Relaxed structures: amorphous Co63Ni23Hf14

A learned potential made each cell by melting and quenching, and DFT then relaxed it at 0 K.

A cell of the glass, with its volume free (Co62Hf14Ni23), relaxed in r2SCAN:
99
Lattice="10.653 0 0 0 10.653 0 0 0 10.653" pbc="T T T"
Hf 8.23 7.584 0.011
Co 9.56 0.497 0.114
Ni 9.861 5.501 0.191
Ni 1.479 9.888 0.194
Hf 4.965 3.229 0.401
Co 2.126 3.661 0.454
Co 0.407 7.622 0.605
Co 7.497 1.461 0.667
Co 3.605 5.598 0.943
Co 0.995 1.393 1.024
Co 2.771 7.898 1.179
Ni 6.771 9.716 1.254
Ni 7.582 5.642 1.454
Co 4.108 10.092 1.581
Co 1.217 5.693 1.72
Hf 5.388 7.625 1.797
Co 5.478 1.278 2.094
Hf 9.997 9.603 2.052
Co 9.525 1.755 2.182
Ni 2.974 2.016 2.179
Co 7.296 3.059 2.264
Co 9.565 6.782 2.273
Ni 5.496 5.076 2.354
Co 1.988 10.265 2.43
Ni 0.803 3.334 2.471
Ni 9.32 4.416 2.514
Co 7.69 0.543 2.883
Co 3.01 4.3 2.851
Co 1.206 7.898 2.912
Co 7.816 8.658 3.16
Co 3.203 6.529 3.301
Co 0.812 1.24 3.548
Co 4.873 3.079 3.478
Co 5.624 10.066 3.451
Co 7.495 6.387 3.635
Ni 3.448 8.875 3.708
Hf 0.592 5.441 4.184
Co 9.457 0.189 4.336
Hf 3.59 0.822 4.333
Co 6.916 4.177 4.266
Ni 9.828 7.834 4.318
Ni 5.782 7.98 4.347
Co 6.578 1.759 4.456
Co 0.903 9.73 4.496
Hf 9.343 2.813 4.609
Co 5.104 5.706 4.614
Co 1.992 2.972 4.672
Co 7.262 9.952 5.054
Ni 2.935 5.11 5.335
Co 8.798 5.324 5.283
Co 1.472 7.651 5.265
Co 3.691 7.435 5.596
Co 7.899 7.562 5.811
Ni 4.818 9.714 5.816
Co 9.404 9.371 6.11
Hf 4.836 3.45 6.185
Co 2.506 9.587 6.243
Ni 8.339 1.009 6.332
Co 6.696 5.478 6.328
Hf 0.728 1.121 6.422
Ni 0.167 4.191 6.391
Ni 7.539 3.254 6.498
Ni 10.187 6.789 6.494
Ni 5.852 1.152 6.566
Co 5.717 7.559 6.587
Co 3.306 1.182 6.822
Ni 2.361 3.442 7.08
Co 4.498 5.819 7.393
Hf 1.92 6.192 7.411
Co 0.576 8.88 7.417
Hf 6.818 9.585 7.588
Co 3.886 8.386 7.815
Ni 9.708 2.532 7.854
Co 8.794 8.051 8.08
Co 9.312 10.641 8.143
Hf 8.741 5.051 8.176
Co 4.602 10.618 8.329
Ni 6.032 4.298 8.536
Ni 6.699 6.715 8.487
Co 2.277 10.331 8.469
Co 4.377 2.279 8.63
Hf 7.209 1.97 8.744
Ni 0.662 4.338 8.801
Co 10.54 6.831 8.97
Co 2.03 2.409 9.115
Co 3.474 4.509 9.128
Co 0.48 0.825 9.202
Co 1.881 8.131 9.337
Co 3.967 6.902 9.636
Co 10.223 9.14 9.687
Co 7.795 10.085 9.838
Co 5.863 8.532 9.868
Co 3.739 9.305 10.126
Co 1.749 5.913 10.157
Co 5.551 0.444 10.34
Co 5.811 5.766 10.457
Co 3.223 1.058 10.595
Hf 9.989 3.072 10.574
Co 7.55 3.967 10.589

A cell of the glass, with its volume free (Co64Hf14Ni23), relaxed in r2SCAN:
101
Lattice="10.7114 0 0 0 10.7114 0 0 0 10.7114" pbc="T T T"
Co 4.194 1.132 0.134
Hf 4.984 7.177 0.127
Co 1.698 0.799 0.249
Ni 7.747 7.223 0.318
Ni 2.237 7.321 0.304
Co 10.077 0.758 0.5
Hf 10.39 7.005 0.585
Co 9.282 9.368 0.589
Hf 7.292 0.741 0.834
Co 0.512 2.85 0.871
Co 4.46 4.112 1.047
Co 8.537 5.063 1.015
Ni 1.143 9.377 1.217
Co 1.991 4.84 1.304
Co 6.865 3.427 1.415
Co 5.275 9.723 1.393
Co 2.685 2.345 1.694
Ni 9.126 2.567 1.837
Ni 6.353 5.775 1.806
Co 3.15 10.689 1.881
Co 7.532 8.851 1.977
Co 10.509 5.027 2.147
Co 3.404 8.407 2.055
Co 5.075 1.531 2.314
Ni 3.812 6.074 2.438
Co 0.741 0.805 2.474
Co 1.228 7.338 2.586
Co 8.399 6.788 2.716
Co 10.102 8.859 2.775
Co 8.976 0.279 2.922
Co 7.283 2.026 3.315
Ni 3.163 3.824 3.278
Co 6.518 10.377 3.344
Co 8.37 4.271 3.375
Ni 1.762 9.595 3.495
Hf 5.599 4.124 3.627
Hf 5.665 7.56 3.578
Hf 0.441 3.166 3.663
Co 1.672 5.514 3.8
Co 4.253 9.833 3.96
Hf 2.962 1.369 4.218
Co 10.093 6.199 4.203
Ni 2.865 7.635 4.296
Ni 5.5 1.308 4.705
Ni 9.122 2.278 4.815
Hf 8.462 8.632 4.825
Ni 3.755 5.527 4.923
Co 7.707 5.936 4.89
Hf 0.029 0.178 4.96
Ni 0.434 8.173 5.006
Co 7.781 0.455 5.149
Co 2.283 3.652 5.5
Co 7.062 3.288 5.559
Ni 6.002 9.654 5.637
Co 9.4 4.488 5.683
Co 2.464 9.828 5.682
Co 4.563 3.064 6.017
Co 5.804 5.321 6.038
Hf 4.189 7.761 6.346
Co 0.23 2.695 6.364
Hf 1.313 5.834 6.374
Ni 6.761 7.512 6.441
Co 4.297 0.385 6.605
Co 2.392 1.691 6.746
Co 6.374 1.41 6.915
Co 9.512 6.846 6.913
Co 9.119 0.733 6.989
Ni 9.903 9.173 7.033
Co 1.431 8.264 7.126
Co 3.72 4.87 7.226
Co 0.927 0 7.356
Ni 8.593 2.889 7.371
Co 7.785 5.27 7.38
Co 7.457 9.677 7.614
Co 10.255 4.525 7.898
Co 6.224 3.648 7.958
Ni 3.165 9.595 7.982
Co 1.976 3.669 8.092
Ni 5.355 6.165 8.233
Co 4.277 2.356 8.275
Co 5.271 8.603 8.52
Co 7.244 7.293 8.713
Co 3.064 7.352 8.712
Ni 0.569 6.708 8.85
Co 2.673 0.867 8.941
Co 7.363 1.17 8.889
Hf 0.223 1.914 8.898
Co 5.228 0.182 8.974
Co 9.216 8.221 9.125
Co 9.199 10.535 9.165
Co 4.426 4.422 9.444
Co 8.989 5.839 9.379
Hf 0.946 9.307 9.47
Co 2.4 5.389 9.711
Hf 8.47 3.272 9.935
Co 0.255 4.527 10.116
Ni 6.666 5.131 10.079
Ni 7.032 9.35 10.083
Co 5.813 2.617 10.21
Co 2.597 3.03 10.233
Ni 3.469 9.468 10.409

A cell of the glass, with its volume free (Co62Hf14Ni23), relaxed in r2SCAN:
99
Lattice="10.6649 0 0 0 10.6649 0 0 0 10.6649" pbc="T T T"
Ni 7.317 1.595 0.272
Co 5.479 3.196 0.393
Co 1.13 3.454 0.405
Co 8.819 10.242 0.362
Ni 4.929 0.733 0.488
Co 10.042 7.423 0.47
Ni 2 8.335 0.548
Ni 3.197 4.386 0.721
Co 9.84 4.903 0.929
Co 2.771 0.012 1.13
Ni 1.395 5.968 1.266
Co 6.558 9.925 1.276
Hf 9.55 2.188 1.394
Co 3.732 6.759 1.398
Co 7.469 3.834 1.471
Ni 6.058 7.53 1.49
Co 5.281 5.185 1.615
Co 7.991 6.111 1.691
Hf 0.194 9.744 1.943
Co 8.395 8.406 2.005
Co 1.3 1.812 2.152
Co 4.074 8.938 2.153
Co 6.325 1.712 2.34
Hf 3.758 2.445 2.397
Ni 8.304 0.179 2.67
Co 0.534 4.003 2.78
Ni 2.132 7.795 2.892
Co 4.733 0.206 3.104
Hf 10.373 6.765 3.158
Co 8.9 4.621 3.333
Co 2.218 10.662 3.39
Hf 2.855 5.226 3.469
Co 8.14 2.414 3.552
Co 4.978 6.906 3.571
Hf 6.231 4.284 3.694
Hf 6.47 9.134 3.757
Ni 10.397 0.859 3.94
Co 9.15 9.095 4.107
Ni 7.701 6.873 4.207
Co 1.519 2.634 4.547
Co 0.744 8.958 4.462
Co 5.833 1.624 4.635
Hf 3.506 8.778 4.929
Co 3.568 0.99 5.013
Ni 4.073 3.335 5.018
Co 9.653 3.14 5.088
Co 0.142 5.075 5.096
Ni 1.775 6.816 5.151
Hf 8.225 0.764 5.503
Co 1.463 0.182 5.591
Ni 8.008 5.022 5.677
Ni 9.781 7.27 5.799
Ni 5.795 7.901 5.919
Hf 5.072 5.657 5.964
Co 5.394 10.29 6.033
Co 2.352 4.619 6.131
Co 7.873 8.912 6.086
Co 10.093 9.75 6.242
Co 6.463 3.173 6.276
Co 10.616 1.564 6.481
Co 1.427 8.543 6.721
Co 2.415 2.344 6.769
Co 4.711 1.73 6.917
Co 0.379 3.73 7.076
Ni 3.024 10.631 7.21
Co 8.557 3.085 7.258
Ni 0.886 6.171 7.252
Ni 7.649 6.957 7.39
Co 9.413 5.334 7.505
Co 3.189 6.336 7.544
Ni 6.9 0.763 7.555
Co 4.254 3.856 7.561
Co 3.95 8.543 7.645
Ni 6.318 8.977 7.965
Co 0.704 10.497 8.023
Co 6.895 4.781 8.095
Co 8.697 9.572 8.18
Co 10.002 7.68 8.303
Co 5.41 6.772 8.44
Ni 4.813 0.154 8.701
Co 1.077 2.053 8.693
Co 2.086 4.353 8.664
Co 6.148 2.565 8.811
Co 1.705 7.991 8.873
Hf 9.171 1.235 8.959
Co 10.221 3.776 9.352
Co 4.627 4.82 9.524
Co 2.477 10.159 9.525
Hf 3.399 2.181 9.649
Co 8.864 5.81 9.623
Co 0.6 5.931 9.679
Co 6.836 10.444 9.709
Co 7.974 3.639 9.861
Co 2.965 6.37 9.908
Ni 0.033 9.357 9.928
Hf 7.66 8.002 10.028
Hf 4.561 8.664 10.257
Ni 6.611 5.62 10.416
Co 0.773 0.863 10.636

A cell of the glass, with its volume free (Co64Hf14Ni23), relaxed in r2SCAN:
101
Lattice="10.7109 0 0 0 10.7109 0 0 0 10.7109" pbc="T T T"
Ni 7.608 0.225 0.055
Co 0.485 2.475 0.214
Ni 4.648 7.556 0.165
Co 9.936 0.156 0.508
Hf 2.373 8.48 0.57
Ni 1.563 0.138 0.67
Co 4.864 5.247 0.659
Co 2.689 4.028 0.869
Co 8.805 8.762 0.996
Co 8.808 2.137 1.056
Ni 0.207 7.571 1.166
Hf 6.126 9.435 1.298
Co 9.172 6.033 1.376
Co 4.614 2.776 1.613
Co 3.954 0.402 1.69
Hf 7.101 4.31 1.716
Co 6.592 1.588 1.81
Ni 2.774 6.311 1.888
Co 2.129 2.044 2.04
Ni 10.294 3.848 1.99
Ni 5.288 6.877 2.306
Ni 10.695 1.345 2.435
Ni 8.428 0.237 2.489
Co 10.603 9.65 2.511
Co 3.957 8.88 2.646
Co 7.474 7.102 2.67
Co 0.52 5.824 2.838
Co 1.85 3.976 3.187
Co 9.666 7.655 3.197
Hf 4.312 4.745 3.353
Co 1.534 7.868 3.428
Ni 8.922 5.312 3.639
Hf 2.103 10.489 3.63
Co 3.613 2.284 3.738
Co 6.116 2.711 3.732
Hf 8.833 2.695 3.77
Hf 5.484 0.239 3.919
Co 8.042 9.252 3.936
Co 5.875 8.32 4.15
Co 3.758 7.283 4.275
Co 10.124 0.357 4.588
Co 1.128 2.047 4.577
Co 6.728 4.755 4.556
Co 0.16 4.179 4.808
Co 2.113 5.773 4.816
Co 10.564 6.549 5.04
Co 7.838 0.671 5.131
Co 10.697 8.921 5.085
Co 3.994 9.42 5.274
Hf 7.759 7.068 5.399
Ni 3.332 1.098 5.636
Co 4.919 3.079 5.757
Co 2.705 3.733 5.831
Ni 4.587 5.53 5.757
Co 7.241 2.836 5.949
Ni 8.839 4.817 6.094
Co 9.678 2.523 6.218
Co 8.789 9.48 6.278
Ni 5.615 0.886 6.401
Hf 2.088 8.013 6.401
Co 6.48 9.389 6.43
Co 1.575 10.592 6.492
Co 5.047 7.584 6.749
Co 1.206 2.284 6.923
Co 6.555 4.968 7.041
Hf 0.551 5.109 7.206
Ni 9.682 7.208 7.152
Ni 10.142 0.531 7.28
Co 7.817 0.981 7.43
Ni 2.911 5.899 7.459
Co 4.173 9.829 7.508
Ni 0.128 9.064 7.736
Co 4.36 4.175 7.841
Co 8.277 3.284 8.023
Co 7.389 7.108 8
Hf 3.588 1.565 8.084
Co 6.061 2.601 8.059
Co 8.906 5.408 8.588
Co 6.065 0.165 8.695
Ni 10.537 3.31 8.749
Co 5.165 6.249 8.765
Ni 3.481 7.907 8.768
Co 2.078 9.887 8.811
Ni 1.233 7.203 8.896
Co 5.757 8.604 8.942
Hf 8.473 9.459 8.887
Co 2.196 3.6 8.976
Co 0.929 1.118 9.057
Ni 9.222 1.465 9.36
Co 6.661 4.617 9.418
Ni 9.624 7.257 9.781
Co 3.096 5.702 9.85
Co 4.623 3.465 9.994
Co 4.087 10.001 10.039
Co 0.194 9.214 10.091
Co 7.129 2.476 10.161
Co 8.952 4.027 10.445
Co 2.908 1.834 10.541
Co 5.254 1.225 10.555
Hf 0.603 5.282 10.573
Hf 7.183 6.851 10.616
